Relaxed structures from a DFT study of S substituting for Ti at the (131) twin boundary in C54 TiSi2

They can include metastable forms and reference structures, such as a clean host or a free molecule. Learned potentials proposed many of the starting structures, and made any amorphous part.

A periodic cell (SSi96Ti47), relaxed in r2SCAN with the first 24 atoms held:
144
Lattice="6.2638 7.4844 0 -3.5063 7.4844 0 0 0 27.4326" pbc="T T T"
Ti 1.402 2.964 0.413
Si 0.336 5.353 0.404
Si -0.906 8.06 0.448
Si 3.979 8.061 0.448
Ti 2.78 10.448 0.413
Si 1.715 12.837 0.404
Si 0.205 0.773 0.925
Si 1.583 8.257 0.925
Ti -2.142 5.871 0.962
Ti 2.743 5.87 0.962
Si -1.057 3.393 1.124
Si 0.322 10.877 1.124
Si 1.327 4.375 25.55
Ti 0.109 6.912 25.626
Ti 4.994 6.912 25.626
Si 2.706 11.86 25.55
Si -0.995 9.371 25.68
Si 3.89 9.371 25.68
Si -2.344 6.435 25.895
Si 2.541 6.435 25.895
Si 0.037 1.687 26.008
Si 1.417 9.171 26.008
Ti -1.098 4.062 26.09
Ti 0.281 11.545 26.09
Ti 0.249 6.974 2.62
Ti 5.133 6.973 2.613
Si 1.451 4.502 2.727
Si -0.924 9.434 2.66
Si 3.96 9.428 2.653
Si 2.827 11.985 2.719
Ti 0.147 2.378 3.217
Si -0.999 4.833 3.212
Si 3.886 4.835 3.219
Ti 1.527 9.862 3.22
Si -2.199 7.368 3.274
Si 2.687 7.369 3.281
Si 2.804 13.484 4.937
Ti 2.602 3.522 4.976
Si 1.429 6 4.952
Si 0.271 8.522 4.984
Si 5.156 8.522 4.985
Ti 3.98 11.003 4.964
Si 0.158 3.907 5.537
Ti -1.016 6.388 5.509
Ti 3.87 6.391 5.517
Si -2.178 8.859 5.474
Si 2.709 8.858 5.478
Si 1.541 11.4 5.535
Si -1.13 2.504 7.167
Ti -3.446 7.513 7.222
Ti 1.446 7.53 7.24
Si 0.273 10.003 7.166
Si -2.27 5.042 7.27
Si 2.61 5.061 7.284
Ti 1.309 2.905 7.801
Si 0.173 5.393 7.767
Si -1.006 7.889 7.811
Si 3.884 7.912 7.838
Ti 2.704 10.389 7.786
Si 1.548 12.876 7.758
Si -0.091 1.589 9.437
Si -2.298 6.412 9.388
Ti -1.113 4.057 9.492
Si 2.606 6.529 9.509
Si 1.493 9.039 9.542
Ti 0.305 11.582 9.509
Si -0.908 9.478 9.694
Si 1.35 4.439 10.119
Ti 5.035 6.891 10.145
Si 3.86 9.447 10.057
Si 2.73 11.899 10.124
Ti 0.157 6.93 10.169
S -1.437 8.462 11.471
Si 0.001 3.247 11.818
Ti 2.78 8.053 11.824
Si 1.427 10.61 11.762
Si -1.123 5.539 11.996
Si 3.769 5.566 11.978
Si 5.346 8.514 12.181
Si 2.74 13.336 12.315
Ti 2.485 3.357 12.416
Si 1.368 5.853 12.362
Ti 3.829 10.867 12.395
Si 0.476 8.565 12.575
Si 2.374 9.492 14.107
Ti 1.354 11.968 14.137
Si 1.027 2.068 14.165
Ti -0.008 4.513 14.165
Si -1.212 6.901 14.218
Si 3.61 6.905 14.17
Si 2.532 14.193 14.642
Ti 4.876 9.075 14.68
Si 1.175 6.642 14.8
Si 2.434 4.063 14.894
Ti -0.016 9.09 14.895
Si 3.802 11.531 14.855
Si -1.194 5.513 16.385
Si 3.672 5.529 16.409
Ti -2.384 7.973 16.373
Ti 2.499 7.985 16.409
Si -0.072 2.969 16.453
Si 1.32 10.474 16.51
Ti 1.229 5.091 17.02
Si 4.951 7.594 17.027
Si -1.15 10.13 17.011
Si 3.764 10.127 16.965
Ti 2.614 12.598 16.958
Si 0.065 7.559 17.105
Si -0.038 1.487 18.7
Ti -1.219 3.958 18.729
Si -2.392 6.442 18.744
Si 1.332 8.976 18.727
Si 2.492 6.447 18.768
Ti 0.155 11.451 18.75
Si 4.944 6.11 19.241
Si 1.218 3.572 19.33
Si 0.051 6.101 19.272
Ti -1.108 8.576 19.298
Ti 3.785 8.586 19.277
Si 2.605 11.072 19.302
Si 2.498 4.984 20.961
Ti 1.325 7.454 21.015
Ti 6.21 7.453 20.999
Si 0.164 9.927 21.041
Si 5.046 9.927 21.033
Si 3.882 12.466 20.951
Si 1.23 2.097 21.541
Si 2.61 9.585 21.533
Ti 0.06 4.581 21.575
Si -1.117 7.059 21.606
Si 3.771 7.064 21.596
Ti 1.441 12.071 21.564
Ti 2.502 3.454 23.262
Si 1.351 5.941 23.295
Si 0.154 8.458 23.264
Si 5.04 8.458 23.259
Ti 3.881 10.94 23.255
Si 2.728 13.427 23.288
Si 0.054 3.068 23.846
Si -1.083 5.585 23.784
Si 3.804 5.585 23.781
Si 1.436 10.553 23.844
Ti -2.283 8.081 23.877
Ti 2.604 8.082 23.875

A periodic cell (SSi96Ti47), relaxed in r2SCAN with the first 24 atoms held:
144
Lattice="6.2638 7.4844 0 -3.5063 7.4844 0 0 0 27.4326" pbc="T T T"
Ti 1.402 2.964 0.413
Si 0.336 5.353 0.404
Si -0.906 8.06 0.448
Si 3.979 8.061 0.448
Ti 2.78 10.448 0.413
Si 1.715 12.837 0.404
Si 0.205 0.773 0.925
Si 1.583 8.257 0.925
Ti -2.142 5.871 0.962
Ti 2.743 5.87 0.962
Si -1.057 3.393 1.124
Si 0.322 10.877 1.124
Si 1.327 4.375 25.55
Ti 0.109 6.912 25.626
Ti 4.994 6.912 25.626
Si 2.706 11.86 25.55
Si -0.995 9.371 25.68
Si 3.89 9.371 25.68
Si -2.344 6.435 25.895
Si 2.541 6.435 25.895
Si 0.037 1.687 26.008
Si 1.417 9.171 26.008
Ti -1.098 4.062 26.09
Ti 0.281 11.545 26.09
Ti 0.246 6.97 2.623
Ti 5.13 6.969 2.619
Si 1.446 4.497 2.729
Si -0.927 9.428 2.662
Si 3.957 9.427 2.662
Si 2.824 11.983 2.727
Ti 0.144 2.37 3.225
Si -1.004 4.824 3.221
Si 3.88 4.829 3.227
Ti 1.523 9.856 3.23
Si -2.202 7.361 3.286
Si 2.684 7.364 3.291
Ti 2.595 3.509 4.985
Si 1.421 5.981 4.952
Si 0.264 8.508 4.994
Si 5.15 8.514 5.001
Ti 3.973 10.996 4.985
Si 2.795 13.471 4.955
Ti -1.026 6.375 5.519
Ti 3.858 6.377 5.535
Si -2.183 8.845 5.493
Si 2.701 8.848 5.495
Si 0.152 3.894 5.553
Si 1.534 11.382 5.56
Si -1.123 2.494 7.201
Ti 1.437 7.497 7.249
Si 0.261 9.979 7.206
Si -2.29 5.039 7.279
Si 2.597 5.021 7.285
Ti -3.455 7.503 7.252
Ti 1.319 2.878 7.804
Si 0.152 5.362 7.775
Si -1.009 7.913 7.844
Si 3.875 7.905 7.847
Ti 2.697 10.381 7.816
Si 1.521 12.856 7.797
Ti -1.124 4.045 9.524
Si -2.276 6.539 9.505
Si 2.62 6.495 9.516
Si 1.378 9.014 9.534
Si 0.034 1.571 9.556
Ti 0.261 11.487 9.558
Si 1.286 4.425 10.031
Si -1.067 9.303 10.009
Si 3.85 9.382 10.017
Ti 0.152 6.864 10.095
Ti 5.056 6.923 10.128
Si 2.72 11.96 10.098
Si 1.674 10.371 11.602
Si 0.222 3.167 11.896
Si -1.126 5.623 11.94
Ti -2.26 8.069 11.942
Ti 2.632 8.074 11.874
Si 3.829 5.919 12.04
Si 5.113 8.642 12.117
S -0.16 11.305 12.22
Si 1.272 5.846 12.285
Si 0.194 8.278 12.269
Si 2.751 13.299 12.29
Ti 3.915 10.935 12.371
Si 1.099 2.24 14.036
Ti -0.042 4.546 14.149
Si 2.434 9.627 14.134
Ti 1.361 12.029 14.123
Si -1.2 6.904 14.19
Si 3.649 6.94 14.239
Si 2.557 14.236 14.615
Si 1.171 6.677 14.716
Ti 0.014 9.111 14.713
Ti 4.923 9.121 14.666
Si 3.817 11.589 14.842
Si 2.403 4.087 14.902
Ti -2.372 8.011 16.334
Si -0.061 2.998 16.442
Si -1.197 5.541 16.407
Si 3.671 5.554 16.431
Ti 2.503 8.009 16.356
Si 1.315 10.479 16.468
Si 3.768 10.151 16.947
Ti 1.231 5.117 17.007
Si 0.069 7.605 17.041
Si 4.96 7.622 17.02
Si -1.125 10.143 16.982
Ti 2.609 12.612 16.951
Si -0.034 1.509 18.692
Ti -1.216 3.979 18.712
Si -2.393 6.461 18.737
Si 1.343 8.99 18.697
Ti 0.167 11.466 18.727
Si 2.498 6.465 18.756
Si 0.058 6.125 19.238
Si 4.943 6.132 19.231
Si 1.227 3.594 19.305
Ti -1.1 8.599 19.263
Ti 3.791 8.602 19.261
Si 2.608 11.081 19.293
Si 2.502 4.996 20.945
Si 3.885 12.482 20.935
Ti 1.327 7.469 20.996
Ti 6.213 7.466 20.99
Si 0.164 9.941 21.023
Si 5.05 9.942 21.021
Si 1.232 2.108 21.527
Si 2.612 9.597 21.521
Ti 0.064 4.596 21.56
Si -1.114 7.075 21.591
Si 3.773 7.077 21.588
Ti 1.445 12.083 21.552
Ti 3.883 10.948 23.248
Ti 2.503 3.462 23.251
Si 1.352 5.95 23.284
Si 0.157 8.466 23.253
Si 5.043 8.466 23.251
Si 2.73 13.434 23.28
Si 0.057 3.075 23.841
Si -1.081 5.591 23.776
Si 3.805 5.591 23.775
Si 1.437 10.559 23.838
Ti -2.28 8.087 23.87
Ti 2.606 8.088 23.869

A periodic cell (SSi96Ti47), relaxed in r2SCAN with the first 24 atoms held:
144
Lattice="6.2638 7.4844 0 -3.5063 7.4844 0 0 0 27.4326" pbc="T T T"
Ti 1.402 2.964 0.413
Si 0.336 5.353 0.404
Si -0.906 8.06 0.448
Si 3.979 8.061 0.448
Ti 2.78 10.448 0.413
Si 1.715 12.837 0.404
Si 0.205 0.773 0.925
Si 1.583 8.257 0.925
Ti -2.142 5.871 0.962
Ti 2.743 5.87 0.962
Si -1.057 3.393 1.124
Si 0.322 10.877 1.124
Si 1.327 4.375 25.55
Ti 0.109 6.912 25.626
Ti 4.994 6.912 25.626
Si 2.706 11.86 25.55
Si -0.995 9.371 25.68
Si 3.89 9.371 25.68
Si -2.344 6.435 25.895
Si 2.541 6.435 25.895
Si 0.037 1.687 26.008
Si 1.417 9.171 26.008
Ti -1.098 4.062 26.09
Ti 0.281 11.545 26.09
Ti 0.265 6.98 2.621
Ti 5.15 6.978 2.619
Si 1.464 4.508 2.728
Si -0.91 9.436 2.663
Si 3.975 9.436 2.663
Si 2.844 11.992 2.728
Ti 0.165 2.385 3.215
Si -0.98 4.842 3.213
Si 3.905 4.841 3.211
Ti 1.543 9.869 3.213
Si -2.181 7.376 3.276
Si 2.704 7.376 3.275
Si 1.458 6.009 4.942
Si 2.837 13.494 4.947
Ti 2.632 3.535 4.972
Si 0.304 8.536 4.988
Si 5.19 8.534 4.992
Ti 4.012 11.018 4.974
Si 0.194 3.925 5.54
Ti -0.984 6.407 5.511
Ti 3.901 6.404 5.506
Si -2.138 8.878 5.481
Si 2.745 8.876 5.472
Si 1.571 11.407 5.539
Si -1.055 2.53 7.187
Ti -3.392 7.537 7.23
Ti 1.49 7.541 7.221
Si 0.319 10.01 7.193
Si -2.233 5.074 7.273
Si 2.652 5.071 7.263
Ti 1.383 2.934 7.792
Si 0.208 5.42 7.759
Si -0.951 7.935 7.822
Si 3.936 7.935 7.808
Ti 2.766 10.412 7.773
Si 1.586 12.899 7.755
Si 2.653 6.564 9.439
Si 0.122 1.584 9.515
Ti -1.059 4.075 9.478
Si -2.212 6.562 9.495
Si 1.492 9.083 9.517
Ti 0.325 11.558 9.497
Si -0.946 9.439 10.027
Si 3.948 9.438 9.996
Si 1.383 4.473 10.089
Si 2.781 11.969 10.083
Ti 0.222 6.948 10.155
Ti 5.111 6.942 10.151
Si 1.528 10.517 11.62
Si 0.095 3.16 11.731
Si 3.662 5.616 11.679
Ti -2.094 8.09 11.789
Ti 2.767 8.084 11.76
Si -1.105 5.607 11.897
Si 5.241 8.588 12.233
Si 1.323 5.885 12.336
Si 0.348 8.581 12.35
Ti 3.914 10.904 12.332
Ti 2.502 3.443 12.387
Si 2.803 13.351 12.361
S 3.941 4.878 13.86
Si 0.869 1.963 13.996
Si 2.212 9.562 13.997
Ti -0.125 4.472 14.095
Si -1.387 6.875 14.12
Si 3.281 7.069 14.079
Ti 4.722 9.019 14.715
Si 2.462 14.038 14.736
Si 0.986 6.632 14.797
Ti -0.166 9.006 14.81
Si 3.61 11.608 14.792
Si 2.226 3.885 14.974
Si -0.162 2.941 16.418
Si -1.275 5.475 16.36
Ti 2.424 7.946 16.389
Ti -2.444 7.978 16.353
Si 1.225 10.408 16.499
Si 3.611 5.5 16.628
Si 3.663 10.124 16.916
Ti 1.169 5.071 16.979
Si 4.897 7.574 17.018
Ti 2.556 12.564 17.003
Si -0.016 7.545 17.078
Si -1.182 10.074 17.058
Si -0.093 1.479 18.683
Ti -1.281 3.936 18.698
Si -2.444 6.425 18.738
Si 1.281 8.953 18.694
Si 2.431 6.423 18.783
Ti 0.105 11.407 18.77
Si 4.883 6.09 19.241
Si 1.159 3.553 19.331
Si -0.003 6.077 19.262
Ti -1.162 8.547 19.309
Ti 3.733 8.567 19.282
Si 2.554 11.037 19.301
Si 3.844 12.451 20.94
Si 2.458 4.968 20.96
Ti 1.284 7.434 21.007
Ti 6.172 7.441 20.991
Si 0.129 9.902 21.043
Si 5.009 9.917 21.021
Si 1.194 2.088 21.543
Si 2.579 9.565 21.538
Ti 0.023 4.569 21.576
Si -1.156 7.044 21.612
Si 3.735 7.051 21.607
Ti 1.405 12.055 21.562
Ti 2.483 3.446 23.261
Si 1.328 5.931 23.295
Si 0.135 8.448 23.263
Si 5.021 8.452 23.256
Ti 3.863 10.934 23.25
Si 2.709 13.418 23.283
Si 0.037 3.062 23.849
Si -1.101 5.58 23.788
Si 3.786 5.58 23.78
Si 1.42 10.548 23.845
Ti -2.3 8.076 23.879
Ti 2.587 8.076 23.876

A periodic cell (SSi96Ti47), relaxed in r2SCAN with the first 24 atoms held:
144
Lattice="6.2638 7.4844 0 -3.5063 7.4844 0 0 0 27.4326" pbc="T T T"
Ti 1.402 2.964 0.413
Si 0.336 5.353 0.404
Si -0.906 8.06 0.448
Si 3.979 8.061 0.448
Ti 2.78 10.448 0.413
Si 1.715 12.837 0.404
Si 0.205 0.773 0.925
Si 1.583 8.257 0.925
Ti -2.142 5.871 0.962
Ti 2.743 5.87 0.962
Si -1.057 3.393 1.124
Si 0.322 10.877 1.124
Si 1.327 4.375 25.55
Ti 0.109 6.912 25.626
Ti 4.994 6.912 25.626
Si 2.706 11.86 25.55
Si -0.995 9.371 25.68
Si 3.89 9.371 25.68
Si -2.344 6.435 25.895
Si 2.541 6.435 25.895
Si 0.037 1.687 26.008
Si 1.417 9.171 26.008
Ti -1.098 4.062 26.09
Ti 0.281 11.545 26.09
Ti 0.244 6.974 2.617
Ti 5.131 6.97 2.622
Si 1.446 4.501 2.723
Si -0.932 9.428 2.656
Si 3.958 9.429 2.659
Si 2.825 11.982 2.721
Ti 0.142 2.379 3.231
Si -1.005 4.836 3.221
Si 3.883 4.826 3.216
Ti 1.522 9.854 3.215
Si -2.2 7.367 3.289
Si 2.681 7.366 3.278
Si 1.413 5.993 4.941
Ti 2.587 3.507 4.967
Si 0.261 8.52 4.988
Si 5.147 8.52 5.003
Ti 3.976 11.002 4.967
Si 2.8 13.471 4.951
Ti -1.028 6.391 5.549
Ti 3.857 6.374 5.499
Si -2.185 8.859 5.51
Si 2.706 8.855 5.474
Si 1.528 11.379 5.545
Si 0.15 3.905 5.555
Si -1.125 2.539 7.199
Ti -3.453 7.51 7.237
Ti 1.442 7.524 7.243
Si 0.234 9.975 7.189
Si 2.596 5.019 7.258
Si -2.291 5.057 7.318
Si 1.546 12.806 7.65
Si 0.135 5.391 7.788
Si 3.884 7.971 7.766
Ti 2.685 10.387 7.796
Ti 1.293 2.887 7.852
Si -1.025 7.905 7.903
Si 2.361 6.408 9.304
Ti -1.113 4.046 9.523
Ti 0.242 11.522 9.507
Si -0.041 1.382 9.557
Si -2.398 6.557 9.581
Si 1.395 9.018 9.555
Si -1.075 9.381 10.054
Si 3.82 9.468 10.055
Si 2.737 11.815 10.101
Si 1.302 4.362 10.166
Ti 0.1 6.881 10.173
S 4.212 6.376 10.419
Si 1.416 10.613 11.839
Si 0.028 3.129 11.911
Ti 2.664 8.051 11.878
Si -1.134 5.58 11.979
Ti -2.224 8.082 11.951
Si 5.114 8.563 12.104
Si 0.237 8.538 12.195
Si 3.64 5.556 12.334
Si 1.281 5.796 12.315
Ti 2.451 3.388 12.405
Ti 3.841 10.926 12.418
Si 2.801 13.338 12.458
Si 2.433 9.555 14.131
Si 1.054 2.11 14.161
Ti -0.006 4.527 14.172
Si -1.239 6.91 14.196
Ti 1.399 12.001 14.171
Si 3.668 6.983 14.252
Si 1.167 6.697 14.72
Ti 0.021 9.091 14.712
Ti 4.928 9.12 14.706
Si 2.548 14.185 14.775
Si 2.457 4.073 14.877
Si 3.833 11.554 14.89
Si -1.19 5.541 16.415
Si 3.701 5.531 16.428
Ti -2.358 8.001 16.398
Ti 2.521 7.992 16.39
Si -0.05 2.986 16.484
Si 1.327 10.451 16.487
Ti 1.25 5.112 16.98
Si 0.084 7.602 17.043
Si -1.11 10.141 16.975
Si 3.779 10.135 16.974
Ti 2.626 12.587 16.991
Si 4.97 7.611 17.062
Si -0.028 1.501 18.718
Ti -1.207 3.969 18.734
Si 1.348 8.982 18.711
Ti 0.174 11.456 18.728
Si -2.382 6.452 18.757
Si 2.501 6.454 18.758
Si 0.065 6.115 19.249
Si 1.237 3.591 19.308
Si 4.949 6.116 19.252
Ti -1.092 8.59 19.276
Ti 3.793 8.591 19.279
Si 2.614 11.071 19.309
Si 2.511 4.988 20.951
Ti 1.333 7.459 21.003
Ti 6.218 7.46 21.003
Si 0.169 9.933 21.031
Si 5.054 9.934 21.036
Si 3.889 12.473 20.951
Si 1.237 2.105 21.532
Si 2.616 9.587 21.534
Ti 0.07 4.59 21.563
Si -1.108 7.067 21.598
Si 3.777 7.066 21.599
Ti 1.448 12.074 21.565
Ti 2.507 3.459 23.255
Si 1.354 5.946 23.29
Si 0.16 8.462 23.258
Si 5.044 8.463 23.259
Ti 3.885 10.943 23.257
Si 2.733 13.431 23.288
Si 0.06 3.072 23.843
Si -1.078 5.588 23.78
Si 3.807 5.587 23.78
Si 1.438 10.555 23.843
Ti -2.277 8.085 23.874
Ti 2.607 8.085 23.874

A periodic cell (SSi96Ti47), relaxed in r2SCAN with the first 24 atoms held:
144
Lattice="6.2638 7.4844 0 -3.5063 7.4844 0 0 0 27.4326" pbc="T T T"
Ti 1.402 2.964 0.413
Si 0.336 5.353 0.404
Si -0.906 8.06 0.448
Si 3.979 8.061 0.448
Ti 2.78 10.448 0.413
Si 1.715 12.837 0.404
Si 0.205 0.773 0.925
Si 1.583 8.257 0.925
Ti -2.142 5.871 0.962
Ti 2.743 5.87 0.962
Si -1.057 3.393 1.124
Si 0.322 10.877 1.124
Si 1.327 4.375 25.55
Ti 0.109 6.912 25.626
Ti 4.994 6.912 25.626
Si 2.706 11.86 25.55
Si -0.995 9.371 25.68
Si 3.89 9.371 25.68
Si -2.344 6.435 25.895
Si 2.541 6.435 25.895
Si 0.037 1.687 26.008
Si 1.417 9.171 26.008
Ti -1.098 4.062 26.09
Ti 0.281 11.545 26.09
Ti 0.244 6.966 2.616
Ti 5.128 6.966 2.616
Si 1.445 4.493 2.723
Si -0.929 9.424 2.658
Si 3.954 9.425 2.66
Si 2.824 11.979 2.724
Ti 0.142 2.366 3.223
Si -1.005 4.823 3.222
Si 3.88 4.824 3.225
Ti 1.521 9.852 3.227
Si -2.206 7.359 3.284
Si 2.68 7.361 3.288
Ti 2.59 3.502 4.976
Si 1.414 5.978 4.951
Si 0.26 8.505 4.997
Si 5.142 8.507 4.995
Ti 3.967 10.987 4.973
Si 2.79 13.462 4.951
Si 0.146 3.885 5.547
Ti -1.032 6.367 5.515
Ti 3.853 6.37 5.525
Si -2.189 8.837 5.484
Si 2.695 8.842 5.494
Si 1.527 11.373 5.558
Si -1.136 2.481 7.19
Ti -3.463 7.496 7.243
Ti 1.426 7.492 7.246
Si 0.25 9.963 7.194
Si -2.3 5.022 7.272
Si 2.587 5.017 7.276
Ti 1.306 2.872 7.795
Si 0.138 5.358 7.762
Si -1.022 7.881 7.831
Si 3.866 7.889 7.849
Ti 2.687 10.366 7.822
Si 1.519 12.849 7.786
Si 0.015 1.524 9.528
Ti -1.139 4.009 9.493
Si -2.298 6.485 9.499
Si 2.597 6.487 9.499
Si 1.396 8.999 9.535
Ti 0.251 11.488 9.513
Si 1.307 4.379 10.05
Si -1.063 9.357 10.008
Si 3.826 9.363 10.047
Ti 0.14 6.858 10.091
Ti 5.03 6.872 10.13
Si 2.696 11.877 10.106
Si 0.05 3.099 11.81
Si 1.446 10.543 11.846
Si -1.134 5.615 11.934
Si 3.757 5.572 11.92
Ti -2.269 8.046 11.861
Ti 2.612 8.023 11.912
Si 0.171 8.488 12.102
Si 1.328 5.745 12.155
Si 5.076 8.54 12.155
Ti 2.483 3.4 12.293
Si 2.719 13.273 12.251
Ti 3.871 10.91 12.363
Si 1.068 2.143 14.079
Ti 0.011 4.555 14.068
Si 3.72 6.963 14.104
Si 2.493 9.641 14.145
Ti 1.367 12.005 14.094
Si -1.173 6.906 14.178
Si 1.252 6.879 14.306
Ti 0.064 9.148 14.603
Si 2.622 14.214 14.572
Ti 4.961 9.129 14.684
Si 2.426 4.062 14.75
Si 3.86 11.619 14.83
Si 3.952 5.632 16.142
Ti -2.364 8.011 16.322
Ti 2.547 8.012 16.32
Si 0.011 3.155 16.413
Si -1.024 5.508 16.431
Si 1.353 10.511 16.436
Si -1.1 10.106 16.918
Si 3.818 10.165 16.907
Ti 2.704 12.63 16.941
Si 4.999 7.67 17.02
Si 0.045 7.78 16.953
S 2.066 5.647 17.175
Si 0.006 1.525 18.67
Ti -1.213 3.976 18.721
Si -2.373 6.503 18.709
Si 1.374 9.007 18.68
Ti 0.168 11.507 18.682
Si 2.616 6.544 19.05
Si 5.014 6.147 19.215
Ti 3.841 8.669 19.249
Si -0.037 6.126 19.333
Ti -1.079 8.607 19.266
Si 2.612 11.107 19.279
Si 1.224 3.532 19.364
Si 3.896 12.494 20.938
Si 2.498 4.974 20.952
Ti 1.32 7.473 20.984
Ti 6.221 7.476 21
Si 5.068 9.947 21.039
Si 0.171 9.957 21.023
Si 1.249 2.119 21.519
Si 2.621 9.618 21.509
Ti 1.453 12.097 21.55
Ti 0.071 4.593 21.584
Si -1.117 7.08 21.608
Si 3.785 7.091 21.613
Ti 3.889 10.955 23.247
Ti 2.509 3.46 23.26
Si 1.351 5.953 23.297
Si 0.158 8.469 23.267
Si 5.05 8.479 23.262
Si 2.734 13.439 23.288
Si 0.063 3.078 23.847
Si -1.079 5.595 23.782
Si 3.809 5.593 23.775
Si 1.444 10.566 23.835
Ti -2.275 8.09 23.877
Ti 2.611 8.09 23.863

A periodic cell (SSi96Ti47), relaxed in r2SCAN with the first 24 atoms held:
144
Lattice="6.2638 7.4844 0 -3.5063 7.4844 0 0 0 27.4326" pbc="T T T"
Ti 1.402 2.964 0.413
Si 0.336 5.353 0.404
Si -0.906 8.06 0.448
Si 3.979 8.061 0.448
Ti 2.78 10.448 0.413
Si 1.715 12.837 0.404
Si 0.205 0.773 0.925
Si 1.583 8.257 0.925
Ti -2.142 5.871 0.962
Ti 2.743 5.87 0.962
Si -1.057 3.393 1.124
Si 0.322 10.877 1.124
Si 1.327 4.375 25.55
Ti 0.109 6.912 25.626
Ti 4.994 6.912 25.626
Si 2.706 11.86 25.55
Si -0.995 9.371 25.68
Si 3.89 9.371 25.68
Si -2.344 6.435 25.895
Si 2.541 6.435 25.895
Si 0.037 1.687 26.008
Si 1.417 9.171 26.008
Ti -1.098 4.062 26.09
Ti 0.281 11.545 26.09
Ti 0.284 6.981 2.629
Ti 5.168 6.98 2.626
Si 1.482 4.508 2.735
Si -0.894 9.437 2.67
Si 3.992 9.437 2.67
Si 2.862 11.991 2.735
Ti 0.183 2.386 3.217
Si -0.959 4.844 3.213
Si 3.925 4.843 3.213
Ti 1.561 9.87 3.216
Si -2.161 7.376 3.277
Si 2.724 7.378 3.279
Ti 2.671 3.538 4.982
Si 1.496 6.012 4.954
Si 0.342 8.536 4.998
Si 5.226 8.538 5.002
Ti 4.05 11.021 4.983
Si 2.875 13.498 4.955
Si 0.233 3.929 5.545
Ti -0.944 6.41 5.517
Ti 3.939 6.409 5.516
Si -2.098 8.882 5.483
Si 2.783 8.882 5.482
Si 1.611 11.409 5.543
Si -1.001 2.53 7.198
Ti -3.334 7.545 7.237
Ti 1.549 7.543 7.24
Si 0.377 10.018 7.205
Si -2.175 5.074 7.284
Si 2.708 5.08 7.279
Ti 1.442 2.939 7.798
Si 0.268 5.423 7.77
Si -0.892 7.939 7.823
Si 3.997 7.936 7.83
Ti 2.824 10.412 7.791
Si 1.647 12.909 7.755
Si 0.193 1.588 9.526
Ti -0.978 4.077 9.498
Si -2.137 6.571 9.493
Si 2.744 6.567 9.505
Si 1.566 9.084 9.54
Ti 0.408 11.567 9.491
Si 4.014 9.427 10.029
Si -0.864 9.466 10.031
Si 1.475 4.492 10.103
Si 2.859 11.98 10.059
Ti 0.301 6.956 10.16
Ti 5.186 6.952 10.17
Si 1.601 10.588 11.606
Si 0.212 3.162 11.735
Si 3.883 5.535 11.776
Ti -1.994 8.108 11.767
Si -1.023 5.624 11.894
Ti 2.883 8.069 11.89
Si 1.434 5.833 12.333
Si 0.437 8.579 12.33
Si 5.377 8.6 12.272
Ti 4.015 10.916 12.311
Si 2.843 13.361 12.349
Ti 2.647 3.458 12.452
Si 2.22 9.686 13.909
Si 0.891 1.95 14.001
Ti -0.073 4.499 14.084
Si -1.394 6.938 14.103
S 3.357 7.124 14.256
Si 1.04 11.742 14.562
Si 2.424 14.099 14.593
Si 0.942 6.713 14.744
Ti 4.698 9.038 14.719
Ti -0.129 9.09 14.785
Si 3.734 11.551 14.777
Si 2.211 3.972 14.964
Si -1.327 5.524 16.33
Ti -2.537 7.947 16.332
Si -0.211 2.955 16.422
Ti 2.37 7.979 16.386
Si 3.493 5.512 16.612
Si 1.163 10.32 16.663
Si 3.62 10.134 16.898
Ti 2.441 12.547 16.861
Ti 1.094 5.1 16.973
Si -1.284 10.086 17.009
Si -0.083 7.577 17.074
Si 4.829 7.577 17.066
Si -0.15 1.485 18.682
Ti -1.332 3.939 18.679
Si -2.523 6.404 18.699
Ti 0.046 11.408 18.748
Si 2.362 6.415 18.796
Si 1.223 8.93 18.757
Si 4.829 6.085 19.241
Si 1.106 3.558 19.32
Si -0.07 6.083 19.252
Ti -1.228 8.543 19.292
Ti 3.682 8.56 19.277
Si 2.506 11.041 19.296
Si 3.808 12.457 20.922
Si 2.421 4.965 20.953
Ti 1.246 7.426 21.005
Ti 6.136 7.438 20.968
Si 0.081 9.9 21.033
Si 4.969 9.913 21.012
Si 1.158 2.086 21.54
Si 2.539 9.566 21.533
Ti -0.014 4.57 21.567
Si -1.194 7.043 21.608
Si 3.705 7.045 21.604
Ti 1.37 12.049 21.556
Si 5.004 8.451 23.248
Ti 3.843 10.933 23.241
Ti 2.464 3.444 23.254
Si 1.308 5.926 23.292
Si 0.116 8.446 23.261
Si 2.685 13.417 23.273
Si 0.02 3.063 23.849
Si -1.117 5.582 23.784
Si 3.771 5.579 23.78
Si 1.403 10.547 23.845
Ti -2.318 8.075 23.877
Ti 2.57 8.076 23.873
